Relaxed surfaces of Be2CuGaTe4 (I-4)

Miller indices refer to the conventional cell with roughly a = 5.8 Å, c = 11.7 Å. A slab's termination, or an adsorbate's site, needn't be the most stable one. Unless it was free, the lattice is the bulk crystal's, which may come from another functional.

A (102) slab (10 Be, 5 Cu, 5 Ga and 20 Te atoms), relaxed in r2SCAN with the first 8 atoms held:
40
Lattice="5.8414 0 0 0 16.4961 0 0 0 22.6787" pbc="T T F"
Te 1.491 0.05 11.254
Be 2.921 2.056 11.369
Te 1.581 4.125 11.42
Be 2.921 6.18 11.369
Te 1.429 8.127 11.425
Ga 2.921 10.304 11.369
Te 1.34 12.417 11.376
Cu 2.921 14.428 11.369
Te 1.331 4.282 7.031
Te 1.531 8.28 6.969
Te 1.251 0.011 7.124
Te 1.315 12.222 7.224
Cu 2.456 2.14 7.72
Be 2.459 6.27 7.758
Be 2.537 10.215 7.783
Ga 2.518 14.418 7.863
Cu 0.162 8.219 9.166
Te 4.435 10.305 9.21
Be 0.033 0.054 9.253
Ga 0 4.13 9.254
Te 4.28 6.273 9.332
Be 5.82 12.318 9.315
Te 4.347 1.955 9.351
Te 4.567 14.434 9.401
Te 4.445 6.199 13.318
Te 4.313 2.149 13.405
Ga 5.803 16.471 13.422
Be 5.84 8.281 13.471
Te 4.488 10.314 13.505
Be 0.061 12.327 13.528
Te 4.361 14.289 13.465
Cu 0.166 4.146 13.587
Ga 2.421 6.119 14.946
Be 2.502 14.398 14.938
Be 2.544 2.023 14.967
Cu 2.455 10.286 14.986
Te 1.154 8.225 15.63
Te 1.336 12.468 15.564
Te 1.469 16.484 15.595
Te 1.451 3.928 15.848

A (100) slab (8 Be, 4 Cu, 4 Ga and 16 Te atoms), relaxed in r2SCAN:
32
Lattice="5.8414 0 0 0 11.6463 0 0 0 25.8806" pbc="T T F"
Te 3.915 9.572 7.079
Te 1.797 7.604 7.24
Ga 5.013 3.817 8.54
Be 5.735 8.697 8.551
Cu 3.261 11.152 8.854
Be 2.663 6.209 8.961
Te 1.645 4.299 9.907
Te 4.523 7.184 10.033
Te 1.2 10.252 10.008
Te 4.359 1.419 10.059
Be 5.75 0.04 11.512
Be 2.931 2.828 11.456
Cu 0.137 5.679 11.481
Ga 2.884 8.761 11.477
Te 1.46 1.39 12.823
Te 4.293 4.366 12.875
Te 4.469 10.189 13.005
Te 1.461 7.213 13.058
Ga 0.037 2.938 14.403
Be 3.012 5.864 14.369
Be 5.831 8.651 14.424
Cu 2.783 11.502 14.399
Te 4.239 1.361 15.847
Te 4.403 7.242 15.822
Te 1.721 4.429 15.873
Te 1.276 10.122 15.974
Be 0.258 0.386 16.92
Cu 5.501 5.328 17.026
Be 3.027 2.874 17.329
Ga 3.749 9.64 17.341
Te 1.123 1.781 18.641
Te 4.847 3.749 18.801

A (110) slab (6 Be, 3 Cu, 3 Ga and 12 Te atoms), relaxed in r2SCAN with the first 8 atoms held:
24
Lattice="7.1393 0 0 -2.3599 6.738 0 0 0 24.7571" pbc="T T F"
Be 3.57 0 11.324
Te 3.481 2.463 11.26
Ga -1.18 3.369 11.324
Te -1.144 6.008 11.387
Te 2.468 5.923 13.282
Be 0 0 13.389
Cu 2.39 3.369 13.389
Te 0.005 2.451 13.497
Te -1.354 5.766 6.776
Te 3.478 2.661 7.125
Be 5.632 3.594 7.708
Ga 3.038 0.169 7.859
Te 0.08 2.547 9.122
Cu -2.135 6.678 9.1
Be 2.389 3.399 9.245
Te 2.479 5.848 9.384
Te -1.245 5.818 15.339
Te 3.622 2.629 15.505
Ga 1.232 6.729 15.527
Be -1.153 3.353 15.551
Cu 6.788 0.268 16.983
Be 2.021 3.603 16.989
Te -0.055 2.687 17.571
Te 2.304 5.86 17.708

A (103) slab (16 Be, 8 Cu, 8 Ga and 32 Te atoms), relaxed in r2SCAN with the first 22 atoms held:
64
Lattice="10.9185 0 0 3.1251 11.257 0 0 0 27.1928" pbc="T T F"
Te 4.619 0.108 11.628
Te 6.181 5.736 11.628
Be 7.774 3.904 11.98
Be 9.336 9.533 11.98
Te 10.002 4.833 12.416
Te 11.565 10.462 12.416
Ga 11.671 2.822 12.788
Ga 13.233 8.451 12.788
Te 3.171 3.792 13.21
Te 4.733 9.42 13.21
Cu 4.649 1.741 13.596
Cu 6.211 7.369 13.596
Te 7.054 2.556 13.899
Te 8.617 8.185 13.899
Be 8.545 0.659 14.405
Be 10.108 6.287 14.405
Te 10.849 1.409 14.861
Te 12.412 7.038 14.861
Be 3.086 5.206 15.213
Be 4.649 10.834 15.213
Te 3.752 0.506 15.649
Te 5.314 6.135 15.649
Te 5.762 0.193 7.318
Te 7.195 5.651 7.335
Cu 6.806 10.37 7.872
Te 10.977 4.465 8.125
Te 12.503 10.13 8.078
Be 8.666 4.194 8.454
Be 10.214 9.794 8.462
Te 3.781 3.637 9.075
Be 2.91 8.619 9.208
Te 5.274 9.1 9.248
Be 1.485 3.015 9.258
Ga 7.008 7.025 9.437
Ga 5.395 1.605 9.52
Te 7.873 2.473 10.013
Te 9.409 8.106 9.998
Cu 9.304 0.322 10.23
Cu 10.85 5.957 10.225
Te 0.779 1.224 10.689
Te 2.32 6.854 10.696
Be 3.908 4.963 11.121
Be 5.462 10.629 11.187
Ga 6.935 4.097 16.041
Ga 8.54 9.774 15.969
Te 9.427 5.004 16.424
Te 10.993 10.64 16.435
Cu 10.866 2.888 16.982
Cu 12.42 8.52 16.98
Te 2.356 3.849 17.14
Te 3.92 9.463 17.134
Be 3.946 1.973 17.671
Be 5.409 7.48 17.72
Be 7.918 1.193 17.946
Be 9.632 6.744 17.995
Te 7.77 8.26 18.048
Te 6.199 2.8 18.215
Ga 0.889 0.282 18.694
Ga 2.578 5.897 18.763
Te 9.849 1.836 19.154
Te 11.502 7.45 19.189
Cu 7.259 10.258 19.318
Te 3.057 1.099 19.838
Te 4.743 6.562 19.819
